Relaxed surfaces of MoC4Re4W (P-6m2)

Miller indices refer to the conventional cell with roughly a = 2.9 Å, c = 15.5 Å. A slab's termination, or an adsorbate's site, needn't be the most stable one. Unless it was free, the lattice is the bulk crystal's, which may come from another functional.

A (10-10) slab (20 C, 5 Mo, 20 Re and 5 W atoms), relaxed in r2SCAN with the first 20 atoms held:
50
Lattice="2.8659 0 0 0 15.5494 0 0 0 25.495" pbc="T T F"
C 1.433 1.445 10.679
Re 1.433 4.954 10.679
W 1.433 7.775 10.679
Re 1.433 10.596 10.679
C 1.433 14.104 10.679
Mo 1.433 0 12.334
Re 1.433 2.815 12.334
C 1.433 6.33 12.334
C 1.433 9.219 12.334
Re 1.433 12.734 12.334
C 0 1.445 13.161
Re 0 4.954 13.161
W 0 7.775 13.161
Re 0 10.596 13.161
C 0 14.104 13.161
Mo 0 0 14.816
Re 0 2.815 14.816
C 0 6.33 14.816
C 0 9.219 14.816
Re 0 12.734 14.816
Mo 1.433 0 7.409
Re 1.433 2.816 7.514
C 1.433 6.283 7.547
C 1.433 9.266 7.547
Re 1.433 12.733 7.514
W 0 7.775 8.129
C 0 1.427 8.154
Re 0 4.993 8.22
Re 0 10.557 8.22
C 0 14.123 8.154
Mo 0 0 9.832
Re 0 2.801 9.84
Re 0 12.749 9.84
C 0 6.351 9.874
C 0 9.198 9.874
C 1.433 1.428 15.618
C 1.433 14.122 15.618
Re 1.433 4.969 15.657
W 1.433 7.775 15.657
Re 1.433 10.581 15.657
Re 1.433 2.78 17.274
C 1.433 6.352 17.334
C 1.433 9.198 17.334
Re 1.433 12.77 17.274
Mo 1.433 0 17.368
C 0 1.499 17.932
C 0 14.051 17.932
Re 0 4.963 17.991
Re 0 10.586 17.991
W 0 7.775 18.087

A (10-11) slab (20 C, 5 Mo, 20 Re and 5 W atoms), relaxed in r2SCAN with the first 20 atoms held:
50
Lattice="2.8659 0 0 1.4329 15.7462 0 0 0 27.0415" pbc="T T F"
Re 1.433 9.811 11.31
Mo 2.866 14.833 11.274
Re 1.433 1.867 11.718
C 1.433 13.276 11.863
C 2.866 0.384 12.319
C 1.433 5.338 12.272
C 1.433 8.191 12.727
Re 2.866 3.848 12.872
W 2.866 6.634 13.316
Re 1.433 11.662 13.281
Mo 1.433 14.442 13.725
Re 2.866 9.42 13.761
Re 2.866 1.476 14.169
C 2.866 12.884 14.314
C 2.866 4.947 14.723
C 2.866 15.739 14.77
C 2.866 7.8 15.178
Re 1.433 3.457 15.323
Re 2.866 11.271 15.732
W 1.433 6.243 15.767
C 1.433 5.961 7.57
C 1.433 8.954 8.009
Re 2.866 4.667 8.077
W 2.866 7.435 8.358
Re 1.433 12.41 8.519
Re 2.866 10.165 8.877
Mo 1.433 15.213 8.881
Re 2.866 2.279 9.331
C 2.866 13.681 9.381
C 1.433 0.776 9.787
C 2.866 5.707 9.841
C 2.866 8.551 10.287
Re 1.433 4.228 10.453
Re 2.866 12.067 10.821
W 1.433 7.025 10.852
Re 1.433 9.016 16.22
Mo 2.866 14.051 16.195
Re 1.433 1.1 16.584
C 1.433 12.525 16.752
C 1.433 15.379 17.199
C 1.433 4.556 17.258
Re 2.866 3.048 17.718
C 1.433 7.395 17.653
W 2.866 5.87 18.163
Re 1.433 10.91 18.161
Re 2.866 8.662 18.533
Mo 1.432 13.635 18.688
Re 2.866 0.664 18.965
C 2.866 12.122 19.009
C 2.866 15.139 19.463

A (20-21) slab (36 C, 9 Mo, 36 Re and 9 W atoms), relaxed in r2SCAN with the first 36 atoms held:
90
Lattice="2.8659 0 0 1.4329 31.1977 0 0 0 26.3093" pbc="T T F"
Re 1.433 10.233 11.008
C 2.866 21.547 11.081
C 1.433 13.73 11.287
C 2.866 24.427 11.311
C 1.433 16.612 11.517
Re 2.866 27.931 11.591
Re 1.433 20.109 11.796
Mo 2.866 30.737 11.815
Re 1.433 2.345 12.038
W 1.433 22.921 12.021
Re 1.433 25.733 12.245
C 1.433 5.849 12.318
C 1.433 8.73 12.548
C 1.433 29.23 12.524
C 2.866 0.914 12.754
Re 1.433 12.233 12.828
Re 2.866 4.411 13.033
Mo 1.433 15.039 13.052
W 2.866 7.224 13.258
Re 1.433 17.845 13.275
Re 2.866 10.036 13.482
C 1.433 21.349 13.555
C 2.866 13.533 13.761
C 1.433 24.23 13.785
C 2.866 16.414 13.991
Re 1.433 27.733 14.065
Re 2.866 19.911 14.27
Mo 1.433 30.54 14.289
Re 2.866 2.148 14.513
W 2.866 22.724 14.495
Re 2.866 25.536 14.719
C 2.866 5.652 14.792
C 2.866 8.532 15.022
C 2.866 29.033 14.998
C 1.433 0.717 15.228
Re 2.866 12.036 15.302
C 1.433 6.1 7.583
C 1.433 9.117 7.781
Re 1.433 12.601 8.024
Mo 1.433 15.419 8.14
Re 2.866 4.85 8.191
W 2.866 7.631 8.252
Re 1.433 18.222 8.468
Re 2.866 10.393 8.553
C 2.866 13.943 8.768
C 1.433 21.685 8.764
C 2.866 16.785 8.994
C 1.433 24.657 9.006
Re 2.866 20.342 9.331
Re 1.433 28.117 9.257
Mo 1.433 30.925 9.395
W 2.866 23.127 9.465
Re 2.866 2.569 9.63
Re 2.866 25.897 9.779
C 2.866 6.026 9.867
C 2.866 29.44 10.03
C 2.866 8.895 10.085
C 1.433 1.105 10.193
Re 2.866 12.438 10.342
Re 1.433 4.6 10.594
Mo 2.866 15.232 10.558
W 1.433 7.42 10.77
Re 2.866 18.026 10.78
Re 1.433 4.232 15.528
Mo 2.866 14.844 15.544
W 1.433 7.032 15.748
Re 2.866 17.661 15.711
Re 1.433 9.83 15.967
C 2.866 21.16 16.117
C 1.433 13.367 16.221
C 2.866 24.023 16.276
C 1.433 16.246 16.441
Re 2.866 27.564 16.527
Re 1.433 19.692 16.689
Mo 2.866 30.332 16.845
W 1.433 22.541 16.917
Re 1.433 1.918 16.976
Re 1.433 25.339 17.067
C 1.433 5.482 17.308
C 1.433 28.796 17.283
C 2.866 0.589 17.528
C 1.433 8.317 17.533
Re 1.433 11.867 17.753
Re 2.866 4.046 17.852
Mo 1.433 14.625 18.062
Re 1.433 17.412 18.119
W 2.866 6.843 18.171
Re 2.866 9.657 18.296
C 2.866 13.142 18.504
C 2.866 16.185 18.716

A (10-12) slab (20 C, 5 Mo, 20 Re and 5 W atoms), relaxed in r2SCAN with the first 20 atoms held:
50
Lattice="2.8659 0 0 0 16.3225 0 0 0 26.2812" pbc="T T F"
C 1.433 12.178 10.939
C 1.433 7.022 11.03
Re 0 0.166 11.446
W 0 5.394 11.379
C 1.433 14.932 11.818
Re 1.433 10.37 12.099
Re 0 8.081 12.236
C 0 3.514 12.515
Re 1.433 1.951 12.885
Mo 1.433 13.052 12.955
C 0 11.423 13.303
C 0 6.267 13.394
W 1.433 4.639 13.743
Re 1.433 15.733 13.811
C 0 14.177 14.182
Re 0 9.615 14.463
Re 1.433 7.326 14.601
C 1.433 2.759 14.88
Re 0 1.197 15.249
Mo 0 12.297 15.319
Re 1.433 11.738 7.491
Re 0 9.619 7.664
C 0 4.855 7.994
Re 1.433 3.487 8.276
Mo 1.433 14.531 8.268
C 0 12.951 8.496
C 0 7.802 8.645
W 1.433 6.177 8.964
Re 1.433 0.932 9.15
C 0 15.706 9.365
Re 0 11.109 9.733
Re 1.433 8.812 9.908
C 1.433 4.251 10.178
Re 0 2.694 10.554
Mo 0 13.801 10.563
C 1.433 5.525 15.747
C 1.433 10.703 15.661
W 0 3.87 16.116
Re 0 15 16.145
C 1.433 13.457 16.521
Re 1.433 8.868 16.816
Re 0 6.53 16.936
C 0 2.011 17.343
Re 1.433 0.454 17.547
Mo 1.433 11.5 17.729
C 0 9.944 17.819
C 0 4.74 18.045
W 1.433 3.237 18.4
Re 1.433 14.209 18.421
C 0 12.869 18.713

A (10-13) slab (20 C, 5 Mo, 20 Re and 5 W atoms), relaxed in r2SCAN with the first 18 atoms held:
50
Lattice="2.8659 0 0 1.4329 17.2402 0 0 0 25.5595" pbc="T T F"
Re 2.866 1.11 10.824
C 2.866 16.757 10.979
C 1.433 7.958 11.352
W 2.866 6.298 11.474
Mo 2.866 14.739 11.847
C 1.433 13.078 11.969
C 2.866 4.28 12.342
Re 1.433 2.681 12.494
Re 2.866 8.842 12.692
Re 1.433 11.128 12.87
Re 1.433 0.038 13.063
C 1.433 15.685 13.217
C 2.866 6.886 13.59
W 1.433 5.226 13.712
Mo 1.433 13.667 14.086
C 2.866 12.006 14.207
C 1.433 3.208 14.581
Re 2.866 1.609 14.733
Mo 2.866 16.75 7.421
C 1.433 15.223 7.596
Re 1.433 4.829 8.138
C 2.866 6.23 8.052
Re 2.866 11.043 8.382
Re 1.433 13.272 8.427
C 2.866 0.596 8.65
Re 1.433 2.156 8.662
C 2.866 9.08 9.068
W 1.433 7.406 9.182
Mo 1.433 15.818 9.604
C 2.866 14.148 9.743
C 1.433 5.331 10.126
Re 2.866 3.735 10.28
Re 1.433 9.893 10.468
Re 2.866 12.2 10.613
Re 1.433 7.77 14.951
Re 2.866 10.073 15.088
Re 1.433 16.23 15.274
C 2.866 14.644 15.433
C 1.433 5.812 15.817
W 2.866 4.146 15.96
Mo 2.866 12.554 16.38
C 1.433 10.873 16.488
Re 1.433 0.562 16.903
C 2.866 2.132 16.922
Re 2.866 6.699 17.14
Re 1.433 8.927 17.179
Re 2.866 15.138 17.418
C 1.433 13.753 17.499
C 2.866 4.746 17.995
W 1.433 3.218 18.137

A (20-23) slab (36 C, 9 Mo, 36 Re and 9 W atoms), relaxed in r2SCAN with the first 38 atoms held:
90
Lattice="2.8659 0 0 1.4329 31.9777 0 0 0 27.0095" pbc="T T F"
Re 2.866 11.614 11.275
Re 1.433 1.389 11.379
Re 2.866 19.554 11.475
Re 1.433 9.341 11.582
C 1.433 23.895 11.663
Mo 2.866 14.351 11.93
C 1.433 31.842 11.865
W 2.866 22.298 12.132
C 1.433 4.808 12.197
C 1.433 12.753 12.398
Re 1.433 27.314 12.482
Re 2.866 17.089 12.586
Re 2.866 3.276 12.681
Re 2.866 25.041 12.788
C 1.433 7.618 12.87
C 1.433 15.565 13.071
Mo 1.433 30.051 13.137
W 2.866 6.02 13.338
C 2.866 20.507 13.404
C 2.866 28.453 13.605
Re 1.433 11.036 13.689
Re 2.866 0.811 13.793
Re 1.433 18.976 13.888
Re 2.866 8.764 13.995
C 2.866 23.318 14.077
Mo 1.433 13.774 14.344
C 2.866 31.264 14.278
W 1.433 21.72 14.545
C 2.866 4.23 14.611
C 2.866 12.175 14.812
Re 2.866 26.736 14.895
Re 1.433 16.511 15
Re 1.433 2.698 15.095
Re 1.433 24.463 15.202
C 2.866 7.04 15.284
C 2.866 14.987 15.485
Mo 2.866 29.474 15.551
W 1.433 5.442 15.752
C 1.433 5.768 7.56
Re 2.866 4.436 7.968
C 1.433 8.729 8.221
W 2.866 7.187 8.451
C 2.866 21.502 8.753
Re 1.433 12.139 9
Re 2.866 1.923 9.072
Re 2.866 9.872 9.184
Re 1.433 20.174 9.157
C 2.866 24.447 9.422
C 1.433 0.515 9.489
Mo 1.433 14.908 9.573
W 1.433 22.91 9.659
C 2.866 5.346 9.805
C 2.866 13.336 9.957
Re 1.433 17.68 10.233
Re 2.866 27.854 10.21
Re 1.433 3.83 10.312
Re 1.433 25.595 10.379
C 2.866 8.155 10.463
C 2.866 16.145 10.573
Mo 2.866 30.666 10.676
W 1.433 6.596 10.909
C 1.433 21.074 11.001
C 1.433 29.092 11.11
C 1.433 19.916 15.908
C 1.433 27.91 16.002
Re 2.866 10.47 16.115
Re 1.433 0.251 16.166
Re 2.866 18.379 16.256
Re 1.433 8.178 16.418
C 1.433 22.725 16.512
Mo 2.866 13.212 16.729
C 1.433 30.717 16.665
W 2.866 21.158 16.912
C 1.433 3.65 17.109
C 1.433 11.642 17.197
Re 2.866 15.879 17.321
Re 1.433 26.185 17.283
Re 2.866 2.108 17.449
Re 2.866 23.916 17.489
C 1.433 6.452 17.736
C 1.433 14.414 17.912
Mo 1.433 28.863 18.017
W 2.866 4.89 18.112
C 2.866 27.332 18.222
Re 1.433 9.923 18.506
Re 1.433 31.609 18.505
Re 2.866 7.683 18.684
C 2.866 30.304 18.908
Mo 1.433 12.608 19.095
C 2.866 11.187 19.404

A (20-25) slab (36 C, 9 Mo, 36 Re and 9 W atoms), relaxed in r2SCAN with the first 30 atoms held:
90
Lattice="2.8659 0 0 1.4329 33.4833 0 0 0 24.3691" pbc="T T F"
Re 2.866 17.67 10.828
C 1.433 24.538 10.896
Mo 2.866 31.337 10.937
C 2.866 4.653 10.978
Re 2.866 9.228 11.022
Re 1.433 11.521 11.046
C 1.433 16.091 11.089
W 2.866 22.89 11.129
Re 1.433 3.068 11.236
C 1.433 29.688 11.17
Re 1.433 0.468 11.98
C 2.866 7.336 12.049
Mo 1.433 14.135 12.09
C 2.866 20.934 12.13
Re 2.866 25.51 12.175
Re 1.433 27.803 12.199
C 1.433 32.373 12.241
W 1.433 5.688 12.282
C 2.866 12.486 12.322
Re 1.433 19.349 12.389
Re 1.433 16.75 13.133
C 2.866 23.618 13.201
Mo 1.433 30.417 13.242
C 1.433 3.733 13.283
Re 1.433 8.308 13.327
Re 2.866 10.601 13.352
C 2.866 15.171 13.394
W 1.433 21.97 13.434
Re 2.866 2.148 13.541
C 2.866 28.768 13.475
Re 1.433 2.196 7.518
Mo 1.433 15.861 7.537
C 2.866 9.047 7.64
C 2.866 0.753 7.719
W 1.433 7.579 7.75
C 2.866 22.589 7.713
Re 2.866 27.382 7.724
Re 1.433 29.519 7.701
C 2.866 14.343 7.818
Re 1.433 21.202 7.898
Re 1.433 18.573 8.603
C 2.866 25.492 8.573
Mo 1.433 32.261 8.609
C 1.433 5.603 8.655
Re 1.433 10.153 8.723
C 2.866 17.01 8.694
Re 2.866 12.465 8.787
W 1.433 23.844 8.772
C 2.866 30.662 8.773
Re 2.866 4.008 8.939
Re 2.866 1.379 9.695
C 1.433 8.224 9.764
Mo 2.866 15.067 9.779
C 1.433 21.834 9.848
Re 1.433 26.41 9.898
Re 2.866 28.719 9.892
C 2.866 33.266 9.941
W 2.866 6.586 9.998
C 1.433 13.392 10.032
Re 2.866 20.253 10.115
C 1.433 6.43 14.342
Re 1.433 33.051 14.252
Mo 2.866 13.235 14.369
C 1.433 20.038 14.439
Re 1.433 24.593 14.481
Re 2.866 26.898 14.47
C 2.866 31.481 14.523
W 2.866 4.758 14.596
C 1.433 11.599 14.603
Re 2.866 18.437 14.685
Re 2.866 15.801 15.421
Re 2.866 7.369 15.591
Re 1.433 9.684 15.649
C 1.433 22.646 15.583
Mo 2.866 29.456 15.603
C 2.866 2.815 15.692
C 1.433 14.229 15.699
Re 1.433 1.245 15.774
W 2.866 21.049 15.763
C 1.433 27.804 15.797
Re 2.866 32.107 16.471
C 2.866 5.489 16.582
Mo 1.433 12.252 16.619
Re 1.433 25.924 16.642
C 1.433 30.737 16.647
C 2.866 10.795 16.713
C 2.866 19.087 16.664
Re 2.866 23.781 16.681
W 1.433 3.969 16.83
Re 1.433 17.619 16.848

A (10-15) slab (24 C, 6 Mo, 24 Re and 6 W atoms), relaxed in r2SCAN with the first 20 atoms held:
60
Lattice="2.8659 0 0 1.4329 19.8943 0 0 0 25.1267" pbc="T T F"
Re 2.866 4.153 11.25
W 1.433 0.4 11.43
C 2.866 12.251 11.362
C 1.433 8.443 11.498
Re 1.433 13.838 11.569
Re 1.433 16.541 11.61
C 2.866 2.045 11.684
Mo 2.866 10.089 11.753
C 2.866 18.133 11.822
Re 1.433 6.341 11.937
Re 1.433 2.605 13.19
C 1.433 10.703 13.301
C 2.866 6.895 13.438
W 1.433 18.746 13.37
Re 2.866 12.289 13.509
Re 2.866 14.993 13.55
C 1.433 0.497 13.624
Mo 1.433 8.541 13.693
C 1.433 16.585 13.762
Re 2.866 4.793 13.877
Re 2.866 7.265 7.534
C 2.866 15.448 7.541
W 1.433 3.531 7.606
C 1.433 11.634 7.69
C 2.866 5.188 7.761
Re 1.433 16.841 7.757
Re 1.433 19.661 7.809
C 1.433 1.361 7.914
Mo 2.866 13.161 7.855
Re 1.433 9.448 8.076
Re 1.433 5.69 9.321
C 1.433 13.786 9.416
W 2.866 1.948 9.487
C 2.866 10.003 9.543
Re 2.866 15.37 9.632
C 1.433 3.592 9.708
Re 2.866 18.08 9.675
Mo 1.433 11.663 9.789
C 1.433 19.664 9.846
Re 2.866 7.907 9.965
Re 2.866 1.04 15.164
C 2.866 9.179 15.283
W 2.866 17.174 15.338
C 1.433 5.349 15.413
Re 1.433 10.759 15.445
Re 1.433 13.461 15.493
Mo 2.866 6.992 15.632
C 1.433 18.829 15.583
C 2.866 15.049 15.706
Re 1.433 3.259 15.8
Re 2.866 19.4 17.056
C 1.433 7.597 17.2
Re 2.866 9.158 17.309
W 1.433 15.673 17.261
C 2.866 3.753 17.351
Re 2.866 12.003 17.354
Mo 1.433 5.409 17.518
C 2.866 17.188 17.458
Re 2.866 1.684 17.594
C 1.433 13.446 17.592
